Relaxed point defects in Bi2Si2O7 (C2/m)

Each is one defect in a periodic cell, named by the atoms that it adds and removes. Nearby atoms may have rearranged, and its site needn't be the most stable one. Unless it was free, the lattice is the bulk crystal's, which may come from another functional.

One interstitial Zn atom (Bi16O56Si16Zn, charge +2), loosely relaxed in r2SCAN:
89
Lattice="5.4396 0 9.297 7.0934 9.2706 0.015 -7.0934 9.2706 -0.015" pbc="T T T"
Bi -0.023 2.824 0.049
Bi -3.59 7.503 0.072
Bi 0.007 12.096 0.06
Bi 3.443 7.556 0.515
O 1.647 1.441 1.011
O -1.839 6.018 1.098
O 5.224 6.041 1.137
O 1.705 10.74 1.066
O 4.861 12.606 1.144
O -2.832 9.45 1.203
O -2.202 12.618 1.171
O 0.737 13.969 1.231
O 1.427 17.285 1.248
O 0.711 4.64 1.261
O 1.32 8.07 1.309
O 4.281 9.457 1.272
Si 1.176 0.191 1.941
Si -2.364 4.714 1.962
Si 4.714 4.741 1.989
Si 1.171 9.524 2.021
O 3.128 5.104 2.309
O 6.691 9.728 2.328
O -0.405 9.899 2.307
O 3.157 14.362 2.323
Si -1.981 9.53 2.601
Si 1.56 4.714 2.663
Si 5.111 9.462 2.697
Si 1.572 14.01 2.651
O -2.128 8.076 3.313
O 2.009 0.185 3.365
O -1.523 4.641 3.37
O 5.547 4.699 3.411
O 4.856 8.016 3.39
O 2.017 9.446 3.423
O 1.444 3.332 3.495
O 1.035 6.014 3.533
O 1.387 12.618 3.454
O 1.065 15.311 3.502
O -2.51 10.748 3.556
O 4.64 10.713 3.626
Bi 2.85 16.83 4.12
Bi 2.785 7.5 4.556
Bi -0.817 12.103 4.566
Bi 6.306 12.087 4.589
Bi -0.745 6.418 4.679
Bi 6.285 6.422 4.689
Bi 2.721 1.839 4.825
Bi 2.687 11.104 4.792
O 0.808 7.827 5.69
O 4.466 12.532 5.711
O 4.395 3.295 5.752
O 4.133 5.981 5.8
O 8.087 7.813 5.809
O 3.489 18.339 5.793
O 3.431 9.147 5.916
O 0.505 10.513 5.85
O 7.685 10.499 5.932
O -0.065 13.874 5.895
O 6.992 13.909 5.902
O 3.664 15.149 5.919
Si 3.903 4.594 6.613
Si 0.326 9.099 6.618
Si 3.843 13.695 6.643
Si 7.471 9.09 6.686
O 5.877 8.747 6.909
O 2.314 4.332 6.96
O -1.241 8.762 7.015
O 2.318 13.113 6.952
Zn 2.328 16.166 6.954
Si 4.256 18.365 7.248
Si 4.312 9.099 7.305
Si 0.799 13.703 7.276
Si 7.819 13.862 7.323
O 4.031 1.235 7.994
O 4.729 4.638 8.035
O 8.085 5.886 8.014
O 1.207 9.146 8.007
O 4.694 13.865 8.03
O 0.499 5.977 8.125
O 8.241 9.076 8.14
O 4.142 10.513 8.073
O 3.646 17.087 8.127
O 7.267 3.277 8.231
O 3.826 7.829 8.237
O 7.325 12.561 8.182
Bi 1.938 11.109 9.13
Bi 9.007 11.106 9.11
Bi 5.378 6.42 9.243
Bi 5.446 15.687 9.246

One interstitial Zn atom (Bi16O56Si16Zn), loosely relaxed in r2SCAN:
89
Lattice="5.4396 0 9.297 7.0934 9.2706 0.015 -7.0934 9.2706 -0.015" pbc="T T T"
Bi -0.089 15.751 0.02
Bi -3.661 7.469 0.163
O -1.902 5.912 1.042
O -1.916 12.481 0.983
O 5.144 12.47 1.005
O 1.681 1.521 1.051
O 1.488 10.735 1.081
O 0.724 4.541 1.186
O -2.821 9.462 1.209
O 0.706 13.831 1.168
O 1.38 17.392 1.23
O 5.231 5.943 1.311
Bi 3.209 7.297 1.542
O 1.024 8.121 1.466
O 4.247 9.304 1.459
Si -2.299 4.541 1.841
Si -2.265 13.752 1.918
Si 1.19 0.27 1.983
O 3.193 4.567 2.132
Si 0.988 9.595 2.134
O 3.18 13.85 2.13
O 6.698 9.855 2.328
Si 1.6 4.488 2.578
O -0.541 9.957 2.601
Si 1.596 13.799 2.556
Si -2.141 9.576 2.683
Si 5.169 9.547 2.815
O -1.517 4.577 3.276
O 2.004 0.184 3.408
O 1.324 3.15 3.434
O 1.278 5.826 3.444
O -2.332 8.14 3.404
O 1.977 9.51 3.449
O 1.265 12.476 3.44
O -1.517 13.716 3.359
O 1.263 15.165 3.37
O -2.709 10.862 3.52
O 4.606 10.866 3.595
O 5.061 8.23 3.736
Bi 2.835 16.779 4.436
Bi -0.699 6.438 4.466
Bi 6.423 6.384 4.516
Bi 2.847 7.448 4.631
Bi -0.879 12.016 4.611
Bi 6.214 12.155 4.658
Bi 2.58 1.837 4.838
Bi 2.607 11.116 4.83
O 4.309 15.318 5.624
O 4.397 6.011 5.668
O 0.695 7.824 5.705
O 7.895 7.788 5.723
O 7.47 10.447 5.725
O 4.345 3.301 5.806
O -0.069 13.836 5.755
O 3.447 18.415 5.841
O -0.099 4.812 5.876
O 3.397 9.226 5.927
O 0.623 10.516 5.935
O 4.407 12.609 5.87
Si 3.987 4.703 6.547
Si 7.333 9.088 6.564
Si 3.98 14.023 6.55
Si 0.326 9.096 6.654
O 2.378 4.773 6.809
O 2.365 13.911 6.813
O 5.791 8.766 7.008
O -1.263 8.967 7.06
Si 0.759 13.913 7.165
Si 0.8 4.765 7.256
Si 4.216 9.07 7.329
Si 4.211 18.332 7.283
O 7.506 6.037 7.919
O 8.223 9.183 7.938
O 4.785 4.714 7.976
O 7.596 12.63 8.041
O 4.745 14.086 7.997
O 3.731 16.958 8.035
O 1.197 9.095 8.053
O 10.963 10.399 8.15
O 0.388 12.633 8.075
O 0.465 6.061 8.189
Zn 8.905 7.326 8.21
O 3.721 7.744 8.172
O 4.035 10.436 8.166
Bi 1.999 11.069 9.101
Bi 5.573 12.136 9.093
Bi 5.523 2.836 9.172
Bi 5.391 6.477 9.223
Bi 9.04 10.913 9.221

One interstitial Zn atom (Bi16O56Si16Zn, charge +1, atomic moments summing to 0.8 μB), loosely relaxed in r2SCAN:
89
Lattice="5.4396 0 9.297 7.0934 9.2706 0.015 -7.0934 9.2706 -0.015" pbc="T T T"
Bi 0.011 2.891 0.052
Bi -3.651 7.505 0.137
Bi 0.017 12.052 0.094
Bi 3.46 7.487 0.332
O 1.632 1.473 1.034
O -1.898 6.008 1.097
O 5.196 6.038 1.139
O 1.785 10.743 1.101
O 1.227 17.342 1.145
O -2.818 9.442 1.245
O -2.212 12.621 1.18
O 4.975 12.575 1.183
O 0.698 13.933 1.219
O 0.682 4.721 1.299
O 1.281 8.078 1.262
O 4.279 9.391 1.257
Si 1.097 0.221 1.919
Si -2.346 4.68 1.975
Si 4.698 4.74 2.009
Si 1.202 9.514 2.007
O -0.363 9.996 2.233
O 3.115 5.1 2.337
O 3.136 14.182 2.296
O 6.648 9.821 2.369
Si -1.896 9.546 2.602
Si 1.532 13.921 2.63
Si 1.538 4.751 2.701
Si 5.073 9.461 2.694
O 1.984 0.113 3.312
O -1.894 8.106 3.344
O -1.551 4.696 3.402
O 5.547 4.687 3.414
O 4.892 8.039 3.45
O 1.985 9.407 3.44
O 1.398 3.357 3.496
O 1.31 12.557 3.453
O 1.085 15.259 3.464
O 1.033 6.039 3.594
O -2.474 10.728 3.568
O 4.562 10.719 3.593
Bi 2.944 16.673 3.575
Bi 2.764 7.485 4.557
Bi -0.834 12.116 4.616
Bi 6.34 12.079 4.553
Bi 6.308 6.452 4.701
Bi 2.73 1.717 4.821
Bi -0.786 6.44 4.759
Bi 2.696 11.085 4.808
O 0.832 7.83 5.745
O 4.506 12.416 5.75
O 4.36 3.265 5.797
O 4.129 5.971 5.801
O 7.937 7.858 5.796
O 3.399 9.157 5.944
O 0.472 10.518 5.904
O 7.63 10.539 5.914
O -0.051 13.899 5.912
O 6.97 13.852 5.924
O 3.866 15.072 5.91
O 3.486 18.429 5.889
Zn 2.476 16.313 6.534
Si 3.883 4.592 6.624
Si 3.904 13.625 6.642
Si 0.328 9.098 6.663
Si 7.414 9.132 6.686
O 2.349 13.093 6.873
O 2.298 4.343 6.985
O -1.236 8.718 7.048
O 5.827 8.833 6.997
Si 4.25 9.126 7.349
Si 0.888 13.779 7.252
Si 7.798 13.824 7.343
Si 4.28 18.393 7.309
O 8.3 5.991 7.854
O 4.708 4.667 8.043
O 0.452 5.941 8.138
O 10.712 7.804 8.116
O 8.243 9.144 8.111
O 1.189 9.17 8.059
O 4.049 10.538 8.112
O 4.689 13.761 8.07
O 4.125 1.211 8.154
O 7.335 12.522 8.215
O 7.358 3.449 8.313
O 3.781 7.853 8.285
Bi 9.04 11.08 9.146
Bi 1.935 11.137 9.162
Bi 5.403 15.654 9.196
Bi 5.336 6.462 9.268
